Relaxed structures from a DFT study of ZrCl4 adsorbed on Ge(100)-(2×1), with one Cl on each dimer atom

They can include metastable forms and reference structures, such as a clean host or a free molecule. Learned potentials proposed many of the starting structures, and made any amorphous part.

A slab (Cl12Ge56H16Zr), relaxed in r2SCAN+rVV10 with the first 32 atoms held:
85
Lattice="11.3135 0 0 0 11.3135 0 0 0 32" pbc="T T F"
H 3.676 0.848 5.005
H 9.331 0.846 5
H 4.809 1.98 5.005
H 10.467 1.982 5
H 0.846 3.675 5
H 6.505 3.676 5.005
H 1.982 4.811 5
H 7.637 4.809 5.005
H 3.675 6.503 5
H 9.333 6.505 5.005
H 4.811 7.639 5
H 10.465 7.637 5.005
H 0.848 9.333 5.005
H 6.503 9.331 5
H 1.98 10.465 5.005
H 7.639 10.467 5
Ge 2.828 0 5.937
Ge 8.485 0 5.937
Ge 0 2.828 5.937
Ge 5.657 2.828 5.937
Ge 2.828 5.657 5.937
Ge 8.485 5.657 5.937
Ge 0 8.485 5.937
Ge 5.657 8.485 5.937
Ge 1.414 1.414 7.351
Ge 7.071 1.414 7.351
Ge 4.243 4.243 7.351
Ge 9.899 4.243 7.351
Ge 1.414 7.071 7.351
Ge 7.071 7.071 7.351
Ge 4.243 9.899 7.351
Ge 9.899 9.899 7.351
Ge 11.294 0.02 8.756
Ge 2.81 2.847 8.757
Ge 8.504 2.809 8.758
Ge 0.02 5.637 8.758
Ge 5.637 5.677 8.756
Ge 2.848 8.466 8.758
Ge 8.465 8.505 8.757
Ge 5.676 11.294 8.759
Ge 4.241 1.414 10.095
Ge 7.067 4.241 10.092
Ge 9.898 7.071 10.091
Ge 1.415 9.902 10.092
Ge 9.899 1.412 10.243
Ge 1.415 4.241 10.242
Ge 4.244 7.07 10.243
Ge 7.071 9.898 10.243
Ge 2.827 0.001 11.47
Ge 5.655 2.828 11.469
Ge 8.481 5.658 11.462
Ge 11.312 8.488 11.463
Ge 0.002 2.825 11.696
Ge 2.831 5.654 11.696
Ge 5.658 8.485 11.698
Ge 8.485 11.312 11.698
Ge 1.477 1.351 13.016
Ge 7.007 1.477 13.008
Ge 4.306 4.178 13.014
Ge 9.832 4.304 12.997
Ge 7.133 7.004 13.011
Ge 1.353 7.137 12.998
Ge 9.965 9.836 13.011
Ge 4.18 9.962 13.009
Ge 10.79 6.179 14.239
Ge 5.135 0.522 14.265
Ge 3.35 2.306 14.271
Ge 7.966 3.348 14.261
Ge 6.181 5.131 14.268
Ge 9.005 7.965 14.265
Ge 2.308 9.004 14.261
Ge 0.525 10.788 14.269
Cl 0.086 5.562 16.222
Cl 2.832 2.825 16.292
Cl 8.506 2.811 16.271
Cl 5.66 5.65 16.288
Cl 2.834 8.465 16.274
Cl 8.472 8.498 16.277
Cl 0.009 11.298 16.292
Cl 5.657 11.312 16.283
Cl 8.577 5.615 18.735
Cl 0.024 8.308 18.771
Cl 0.931 4.593 19.376
Zr 10.63 6.259 19.619
Cl 10.312 6.55 21.898

A slab (Cl12Ge56H16Zr), relaxed in r2SCAN+rVV10 with the first 32 atoms held:
85
Lattice="11.3135 0 0 0 11.3135 0 0 0 32" pbc="T T F"
H 3.676 0.848 5.005
H 9.331 0.846 5
H 4.809 1.98 5.005
H 10.467 1.982 5
H 0.846 3.675 5
H 6.505 3.676 5.005
H 1.982 4.811 5
H 7.637 4.809 5.005
H 3.675 6.503 5
H 9.333 6.505 5.005
H 4.811 7.639 5
H 10.465 7.637 5.005
H 0.848 9.333 5.005
H 6.503 9.331 5
H 1.98 10.465 5.005
H 7.639 10.467 5
Ge 2.828 0 5.937
Ge 8.485 0 5.937
Ge 0 2.828 5.937
Ge 5.657 2.828 5.937
Ge 2.828 5.657 5.937
Ge 8.485 5.657 5.937
Ge 0 8.485 5.937
Ge 5.657 8.485 5.937
Ge 1.414 1.414 7.351
Ge 7.071 1.414 7.351
Ge 4.243 4.243 7.351
Ge 9.899 4.243 7.351
Ge 1.414 7.071 7.351
Ge 7.071 7.071 7.351
Ge 4.243 9.899 7.351
Ge 9.899 9.899 7.351
Ge 11.294 0.019 8.758
Ge 2.809 2.848 8.758
Ge 8.505 2.808 8.756
Ge 0.02 5.637 8.757
Ge 5.637 5.677 8.758
Ge 2.847 8.466 8.757
Ge 8.466 8.505 8.758
Ge 5.676 11.293 8.757
Ge 4.241 1.411 10.091
Ge 7.072 4.241 10.091
Ge 9.902 7.072 10.092
Ge 1.414 9.899 10.094
Ge 9.898 1.415 10.243
Ge 1.413 4.242 10.243
Ge 4.241 7.072 10.242
Ge 7.071 9.9 10.243
Ge 5.657 2.824 11.461
Ge 8.489 5.655 11.462
Ge 0.001 8.484 11.47
Ge 2.828 11.311 11.469
Ge 8.485 0.001 11.698
Ge 11.312 2.828 11.698
Ge 2.826 5.659 11.696
Ge 5.654 8.487 11.696
Ge 1.476 1.35 13.008
Ge 7.004 1.477 13.01
Ge 4.304 4.175 12.997
Ge 9.836 4.309 13.01
Ge 7.138 7.009 12.998
Ge 1.351 7.134 13.015
Ge 9.963 9.837 13.009
Ge 4.179 9.962 13.014
Ge 6.18 5.133 14.24
Ge 5.131 0.524 14.268
Ge 3.347 2.309 14.261
Ge 7.966 3.347 14.265
Ge 10.788 6.181 14.269
Ge 9.004 7.965 14.261
Ge 2.307 9.006 14.27
Ge 0.523 10.79 14.265
Cl 5.559 5.75 16.22
Cl 5.65 0.005 16.288
Cl 2.811 2.849 16.27
Cl 8.506 2.807 16.273
Cl 11.304 5.662 16.289
Cl 2.825 8.487 16.291
Cl 8.464 8.498 16.272
Cl 0.002 11.311 16.285
Cl 5.62 2.95 18.723
Cl 8.336 5.687 18.736
Cl 4.635 6.636 19.366
Zr 6.285 5.002 19.596
Cl 6.59 4.684 21.873
